Relaxed surfaces of Hf5Al2C3 (R-3m)

Miller indices refer to the conventional cell with roughly a = 3.3 Å, c = 51.2 Å. A slab's termination, or an adsorbate's site, needn't be the most stable one. Unless it was free, the lattice is the bulk crystal's, which may come from another functional.

A (0001) slab (2 Al, 3 C and 5 Hf atoms), relaxed in r2SCAN with the first 5 atoms held:
10
Lattice="3.2752 0 0 -1.6376 2.8364 0 0 0 29.6243" pbc="T T F"
Hf 0 0 6.266
C 1.638 0.945 7.415
Hf 0 1.891 8.821
C 0 0 10.199
Hf 1.638 0.945 11.376
Al 0 1.891 13.727
Hf 1.638 0.945 16.067
C 0 0 17.299
Hf 0 1.891 18.575
Al 1.638 0.945 20.831

A (0001) slab with H added as an adsorbate (8 Al, 12 C, 1 H and 20 Hf atoms), relaxed in r2SCAN with the first 20 atoms held:
41
Lattice="6.5505 0 0 -3.2752 5.6729 0 0 0 29.6243" pbc="T T F"
Al 1.638 0.945 6.3
Al 4.913 0.945 6.3
Al 0 3.782 6.3
Al 3.275 3.782 6.3
Hf 0 1.891 8.559
Hf 3.275 1.891 8.559
Hf -1.638 4.727 8.559
Hf 1.638 4.727 8.559
C 0 0 9.825
C 3.275 0 9.825
C -1.638 2.836 9.825
C 1.638 2.836 9.825
Hf 1.638 0.945 11.074
Hf 4.913 0.945 11.074
Hf 0 3.782 11.074
Hf 3.275 3.782 11.074
Al 0 1.891 13.401
Al 3.275 1.891 13.401
Al -1.638 4.727 13.401
Al 1.638 4.727 13.401
Hf 1.638 0.945 15.738
Hf 4.912 0.945 15.738
Hf 0 3.783 15.738
Hf 3.275 3.782 15.737
C 0 0 16.916
C 3.275 0 16.922
C -1.637 2.836 16.916
C 1.637 2.836 16.916
Hf 0 1.891 18.297
Hf 3.275 1.899 18.298
Hf -1.644 4.724 18.298
Hf 1.644 4.724 18.298
C 1.637 0.946 19.704
C 4.913 0.946 19.704
C 0 3.782 19.704
C 3.275 3.782 19.688
Hf 3.275 0 20.85
Hf 1.64 2.838 20.856
Hf 4.911 2.838 20.856
Hf 3.275 5.671 20.856
H 0 1.891 21.845

A (0001) slab with H added as an adsorbate (8 Al, 12 C, 1 H and 20 Hf atoms), relaxed in r2SCAN with the first 20 atoms held:
41
Lattice="6.5505 0 0 -3.2752 5.6729 0 0 0 29.6243" pbc="T T F"
Al 1.638 0.945 6.3
Al 4.913 0.945 6.3
Al 0 3.782 6.3
Al 3.275 3.782 6.3
Hf 0 1.891 8.559
Hf 3.275 1.891 8.559
Hf -1.638 4.727 8.559
Hf 1.638 4.727 8.559
C 0 0 9.825
C 3.275 0 9.825
C -1.638 2.836 9.825
C 1.638 2.836 9.825
Hf 1.638 0.945 11.074
Hf 4.913 0.945 11.074
Hf 0 3.782 11.074
Hf 3.275 3.782 11.074
Al 0 1.891 13.401
Al 3.275 1.891 13.401
Al -1.638 4.727 13.401
Al 1.638 4.727 13.401
Hf 1.638 0.945 15.735
Hf 4.913 0.942 15.742
Hf 0.003 3.783 15.742
Hf 3.273 3.783 15.742
C 0 0 16.921
C 3.275 0 16.921
C -1.638 2.836 16.91
C 1.638 2.837 16.921
Hf 0 1.891 18.296
Hf 3.275 1.891 18.296
Hf -1.638 4.728 18.296
Hf 1.638 4.727 18.319
C 1.638 0.945 19.609
C 4.913 0.939 19.724
C 0.006 3.785 19.724
C 3.269 3.785 19.724
Hf -1.638 2.836 20.849
Hf 0.055 0.032 20.875
Hf 3.22 0.032 20.875
Hf 1.638 2.773 20.875
H 1.638 0.945 22.068

A (0001) slab with Cl added as an adsorbate (8 Al, 12 C, 1 Cl and 20 Hf atoms), relaxed in r2SCAN with the first 20 atoms held:
41
Lattice="6.5505 0 0 -3.2752 5.6729 0 0 0 29.6243" pbc="T T F"
Al 1.638 0.945 6.3
Al 4.913 0.945 6.3
Al 0 3.782 6.3
Al 3.275 3.782 6.3
Hf 0 1.891 8.559
Hf 3.275 1.891 8.559
Hf -1.638 4.727 8.559
Hf 1.638 4.727 8.559
C 0 0 9.825
C 3.275 0 9.825
C -1.638 2.836 9.825
C 1.638 2.836 9.825
Hf 1.638 0.945 11.074
Hf 4.913 0.945 11.074
Hf 0 3.782 11.074
Hf 3.275 3.782 11.074
Al 0 1.891 13.401
Al 3.275 1.891 13.401
Al -1.638 4.727 13.401
Al 1.638 4.727 13.401
Hf 1.638 0.946 15.731
Hf 4.913 0.943 15.736
Hf 0.002 3.783 15.736
Hf 3.273 3.783 15.736
C 0 0 16.915
C 3.275 0 16.915
C -1.638 2.836 16.919
C 1.638 2.836 16.915
Hf 0.007 1.887 18.289
Hf 3.268 1.887 18.288
Hf -1.638 4.735 18.289
Hf 1.638 4.727 18.315
C 1.638 0.945 19.648
C 4.913 0.938 19.716
C 0.006 3.786 19.716
C 3.269 3.786 19.716
Hf -1.638 2.836 20.834
Hf 0.039 0.022 20.856
Hf 3.236 0.022 20.856
Hf 1.638 2.792 20.856
Cl 1.638 4.728 22.673

A (0001) slab with Cl added as an adsorbate (8 Al, 12 C, 1 Cl and 20 Hf atoms), relaxed in r2SCAN with the first 20 atoms held:
41
Lattice="6.5505 0 0 -3.2752 5.6729 0 0 0 29.6243" pbc="T T F"
Al 1.638 0.945 6.3
Al 4.913 0.945 6.3
Al 0 3.782 6.3
Al 3.275 3.782 6.3
Hf 0 1.891 8.559
Hf 3.275 1.891 8.559
Hf -1.638 4.727 8.559
Hf 1.638 4.727 8.559
C 0 0 9.825
C 3.275 0 9.825
C -1.638 2.836 9.825
C 1.638 2.836 9.825
Hf 1.638 0.945 11.074
Hf 4.913 0.945 11.074
Hf 0 3.782 11.074
Hf 3.275 3.782 11.074
Al 0 1.891 13.401
Al 3.275 1.891 13.401
Al -1.638 4.727 13.401
Al 1.638 4.727 13.401
Hf 1.64 0.947 15.747
Hf 4.91 0.947 15.747
Hf 0 3.782 15.74
Hf 3.275 3.779 15.747
C 0 0 16.913
C -1.636 2.837 16.921
C 1.636 2.837 16.921
C 0 5.671 16.921
Hf 0 1.899 18.301
Hf 3.275 1.891 18.319
Hf -1.631 4.724 18.301
Hf 1.631 4.724 18.301
C 1.636 0.944 19.706
C 4.915 0.944 19.706
C 0 3.782 19.682
C 3.275 3.784 19.706
Hf 0 0 20.799
Hf -1.632 2.84 20.881
Hf 1.632 2.84 20.881
Hf 0 5.666 20.881
Cl 0 3.782 22.779

A (0001) slab with O added as an adsorbate (8 Al, 12 C, 20 Hf and 1 O atoms), relaxed in r2SCAN with the first 20 atoms held:
41
Lattice="6.5505 0 0 -3.2752 5.6729 0 0 0 29.6243" pbc="T T F"
Al 1.638 0.945 6.3
Al 4.913 0.945 6.3
Al 0 3.782 6.3
Al 3.275 3.782 6.3
Hf 0 1.891 8.559
Hf 3.275 1.891 8.559
Hf -1.638 4.727 8.559
Hf 1.638 4.727 8.559
C 0 0 9.825
C 3.275 0 9.825
C -1.638 2.836 9.825
C 1.638 2.836 9.825
Hf 1.638 0.945 11.074
Hf 4.913 0.945 11.074
Hf 0 3.782 11.074
Hf 3.275 3.782 11.074
Al 0 1.891 13.401
Al 3.275 1.891 13.401
Al -1.638 4.727 13.401
Al 1.638 4.727 13.401
Hf 1.638 0.947 15.735
Hf 4.913 0.945 15.728
Hf 0.001 3.781 15.735
Hf 3.274 3.781 15.735
C 3.28 0.002 16.916
C 6.546 0.002 16.916
C 1.638 2.836 16.918
C 4.913 2.832 16.916
Hf -0.015 1.882 18.306
Hf 3.29 1.882 18.306
Hf -1.638 4.727 18.274
Hf 1.638 4.745 18.306
C 1.638 0.944 19.682
C 4.913 0.945 19.706
C -0.001 3.783 19.682
C 3.276 3.783 19.682
Hf 1.638 2.836 20.823
Hf -1.638 2.894 20.922
Hf -3.225 5.644 20.922
Hf -0.05 5.644 20.922
O -1.638 4.727 21.956

A (0001) slab (2 Al, 3 C and 5 Hf atoms), relaxed in RPBE with the first 5 atoms held:
10
Lattice="3.306 0 0 -1.653 2.8631 0 0 0 29.7659" pbc="T T F"
C 0 0 11.478
Hf 1.653 0.954 12.66
Al 0 1.909 15.037
Hf 1.653 0.954 17.394
C 0 0 18.652
Hf 0 0 7.516
C 1.653 0.954 8.672
Hf 0 1.909 10.088
Hf 0 1.909 19.926
Al 1.653 0.954 22.22

A (0001) slab with H added as an adsorbate (6 Al, 9 C, 1 H and 15 Hf atoms), relaxed in RPBE with the first 21 atoms held:
31
Lattice="0 5.7262 0 -4.9591 2.8631 0 0 0 29.7659" pbc="T T F"
Al -1.653 0.954 6.296
Al -3.306 3.817 6.296
Al 0 3.817 6.296
Hf -3.306 1.909 8.59
Hf 0 1.909 8.59
Hf -1.653 4.772 8.59
C 0 0 9.864
C -1.653 2.863 9.864
C -3.306 5.726 9.864
Hf -1.653 0.954 11.122
Hf -3.306 3.817 11.122
Hf 0 3.817 11.122
Al -3.306 1.909 13.478
Al 0 1.909 13.478
Al -1.653 4.772 13.478
Hf -1.653 0.954 15.856
Hf -3.306 3.817 15.856
Hf 0 3.817 15.856
C 0 0 17.038
C -1.653 2.863 17.038
C -3.306 5.726 17.038
Hf -3.306 1.909 18.434
Hf 0 1.909 18.434
Hf -1.653 4.772 18.425
C -3.297 3.823 19.844
C -0.009 3.823 19.845
C -1.653 6.67 19.844
Hf -1.653 2.886 21.003
Hf -3.286 5.715 21.002
Hf -0.02 5.715 21.003
H -1.654 4.773 22.029

A (0001) slab with H added as an adsorbate (6 Al, 9 C, 1 H and 15 Hf atoms), relaxed in RPBE with the first 21 atoms held:
31
Lattice="0 5.7262 0 -4.9591 2.8631 0 0 0 29.7659" pbc="T T F"
Al -1.653 0.954 6.296
Al -3.306 3.817 6.296
Al 0 3.817 6.296
Hf -3.306 1.909 8.59
Hf 0 1.909 8.59
Hf -1.653 4.772 8.59
C 0 0 9.864
C -1.653 2.863 9.864
C -3.306 5.726 9.864
Hf -1.653 0.954 11.122
Hf -3.306 3.817 11.122
Hf 0 3.817 11.122
Al -3.306 1.909 13.478
Al 0 1.909 13.478
Al -1.653 4.772 13.478
Hf -1.653 0.954 15.856
Hf -3.306 3.817 15.856
Hf 0 3.817 15.856
C 0 0 17.038
C -1.653 2.863 17.038
C -3.306 5.726 17.038
Hf -0.01 1.914 18.435
Hf -1.644 4.777 18.434
Hf -3.306 7.624 18.435
C -3.306 3.817 19.75
C -1.653 0.954 19.874
C 0 3.817 19.874
Hf -4.903 2.895 21.021
Hf -1.71 2.896 21.022
Hf -3.306 5.661 21.022
H -3.306 3.817 22.225

A (0001) slab with OH added as an adsorbate (6 Al, 9 C, 1 H, 15 Hf and 1 O atoms), relaxed in RPBE with the first 21 atoms held:
32
Lattice="0 5.7262 0 -4.9591 2.8631 0 0 0 29.7659" pbc="T T F"
Al -1.653 0.954 6.296
Al -3.306 3.817 6.296
Al 0 3.817 6.296
Hf -3.306 1.909 8.59
Hf 0 1.909 8.59
Hf -1.653 4.772 8.59
C 0 0 9.864
C -1.653 2.863 9.864
C -3.306 5.726 9.864
Hf -1.653 0.954 11.122
Hf -3.306 3.817 11.122
Hf 0 3.817 11.122
Al -3.306 1.909 13.478
Al 0 1.909 13.478
Al -1.653 4.772 13.478
Hf -1.653 0.954 15.856
Hf -3.306 3.817 15.856
Hf 0 3.817 15.856
C 0 0 17.038
C -1.653 2.863 17.038
C -3.306 5.726 17.038
Hf -3.306 1.909 18.431
Hf 0 1.909 18.423
Hf -1.653 4.772 18.431
C -1.636 0.964 19.846
C -3.323 3.827 19.846
C 0 3.798 19.845
Hf -0.001 0.031 21.008
Hf -1.625 2.848 21.007
Hf -3.334 5.71 21.007
O 0 1.909 22.335
H 0 1.91 23.304

A (0001) slab with OH added as an adsorbate (6 Al, 9 C, 1 H, 15 Hf and 1 O atoms), relaxed in RPBE with the first 21 atoms held:
32
Lattice="0 5.7262 0 -4.9591 2.8631 0 0 0 29.7659" pbc="T T F"
Al -1.653 0.954 6.296
Al -3.306 3.817 6.296
Al 0 3.817 6.296
Hf -3.306 1.909 8.59
Hf 0 1.909 8.59
Hf -1.653 4.772 8.59
C 0 0 9.864
C -1.653 2.863 9.864
C -3.306 5.726 9.864
Hf -1.653 0.954 11.122
Hf -3.306 3.817 11.122
Hf 0 3.817 11.122
Al -3.306 1.909 13.478
Al 0 1.909 13.478
Al -1.653 4.772 13.478
Hf -1.653 0.954 15.856
Hf -3.306 3.817 15.856
Hf 0 3.817 15.856
C 0 0 17.038
C -1.653 2.863 17.038
C -3.306 5.726 17.038
Hf -0.012 1.916 18.44
Hf -1.641 4.779 18.439
Hf -3.306 7.621 18.44
C -3.306 3.817 19.769
C -1.653 0.955 19.868
C -4.958 6.68 19.868
Hf -4.916 2.888 21.015
Hf -1.698 2.89 21.015
Hf -3.305 5.674 21.015
O -3.309 3.813 22.419
H -3.306 3.814 23.389

A (0001) slab with N added as an adsorbate (8 Al, 12 C, 20 Hf and 1 N atoms), relaxed in r2SCAN with the first 20 atoms held:
41
Lattice="6.5505 0 0 -3.2752 5.6729 0 0 0 29.6243" pbc="T T F"
Al 1.638 0.945 6.3
Al 4.913 0.945 6.3
Al 0 3.782 6.3
Al 3.275 3.782 6.3
Hf 0 1.891 8.559
Hf 3.275 1.891 8.559
Hf -1.638 4.727 8.559
Hf 1.638 4.727 8.559
C 0 0 9.825
C 3.275 0 9.825
C -1.638 2.836 9.825
C 1.638 2.836 9.825
Hf 1.638 0.945 11.074
Hf 4.913 0.945 11.074
Hf 0 3.782 11.074
Hf 3.275 3.782 11.074
Al 0 1.891 13.401
Al 3.275 1.891 13.401
Al -1.638 4.727 13.401
Al 1.638 4.727 13.401
Hf 4.914 0.946 15.729
Hf 1.639 0.95 15.736
Hf 0.005 3.78 15.736
Hf 3.272 3.78 15.736
C 0 0.001 16.92
C 3.277 0.001 16.92
C -1.637 2.835 16.92
C 1.639 2.837 16.917
Hf -0.015 1.882 18.313
Hf 3.292 1.882 18.313
Hf -1.637 4.728 18.26
Hf 1.639 4.747 18.313
C 4.914 0.946 19.702
C 1.638 0.957 19.674
C 0.01 3.777 19.674
C 3.267 3.777 19.674
Hf 1.639 2.837 20.832
Hf -1.637 2.924 20.938
Hf -3.199 5.63 20.938
Hf -0.074 5.63 20.938
N -1.637 4.728 21.943
